Relaxed surfaces of LaYMg6 (R-3m)

Miller indices refer to the conventional cell with roughly a = 5.2 Å, c = 25.7 Å. A slab's termination, or an adsorbate's site, needn't be the most stable one. Unless it was free, the lattice is the bulk crystal's, which may come from another functional.

A (01-18) slab with O added as an adsorbate (La3Mg18OY3), relaxed in RPBE with the first 16 atoms held:
25
Lattice="5.2966 0 0 0 15.0021 0 0 0 21.0592" pbc="T T F"
La 2.648 11.324 6.317
Mg 0 9.223 6.433
Mg 0 5.603 6.502
Mg 0 13.459 6.487
Mg 0 1.972 6.56
Mg 2.648 7.343 6.839
Mg 2.648 0.268 6.854
Y 2.648 3.813 6.958
Mg 2.648 9.516 9.029
Mg 2.648 13.185 9.047
Mg 0 11.349 9.126
Y 0 0.063 9.28
La 0 7.564 9.28
Mg 0 3.78 9.433
Mg 2.648 1.944 9.512
Mg 2.648 5.612 9.53
Y 2.615 11.317 11.592
Mg 2.607 7.765 11.739
Mg 2.603 14.869 11.726
Mg 5.209 1.765 11.965
Mg 5.211 5.762 11.987
Mg 5.256 13.171 12.022
Mg 5.259 9.505 12.073
La 2.436 3.775 12.405
O 0.239 3.757 12.668

A (01-18) slab with O added as an adsorbate (La3Mg18OY3), relaxed in RPBE with the first 16 atoms held:
25
Lattice="5.2966 0 0 0 15.0021 0 0 0 21.0592" pbc="T T F"
La 2.648 11.324 6.317
Mg 0 9.223 6.433
Mg 0 5.603 6.502
Mg 0 13.459 6.487
Mg 0 1.972 6.56
Mg 2.648 7.343 6.839
Mg 2.648 0.268 6.854
Y 2.648 3.813 6.958
Mg 2.648 9.516 9.029
Mg 2.648 13.185 9.047
Mg 0 11.349 9.126
Y 0 0.063 9.28
La 0 7.564 9.28
Mg 0 3.78 9.433
Mg 2.648 1.944 9.512
Mg 2.648 5.612 9.53
Mg 2.594 7.743 11.718
Y 2.37 11.313 11.741
Mg 2.598 14.899 11.706
Mg 5.188 13.244 11.996
Mg 5.255 1.663 12.084
Mg 5.258 5.909 12.128
Mg 5.18 9.432 12.056
La 2.615 3.794 12.228
O 0.429 11.345 12.491

A (01-18) slab with O added as an adsorbate (La3Mg18OY3), relaxed in RPBE with the first 16 atoms held:
25
Lattice="5.2966 0 0 0 15.0021 0 0 0 21.0592" pbc="T T F"
La 2.648 11.324 6.317
Mg 0 9.223 6.433
Mg 0 5.603 6.502
Mg 0 13.459 6.487
Mg 0 1.972 6.56
Mg 2.648 7.343 6.839
Mg 2.648 0.268 6.854
Y 2.648 3.813 6.958
Mg 2.648 9.516 9.029
Mg 2.648 13.185 9.047
Mg 0 11.349 9.126
Y 0 0.063 9.28
La 0 7.564 9.28
Mg 0 3.78 9.433
Mg 2.648 1.944 9.512
Mg 2.648 5.612 9.53
Y 2.648 11.317 11.583
Mg 2.648 7.761 11.744
Mg 2.648 14.871 11.727
Mg 0 1.783 11.965
Mg 0 5.761 11.983
Mg 0 13.166 12.023
Mg 0 9.51 12.071
La 2.648 3.784 12.341
O 0 3.769 12.551
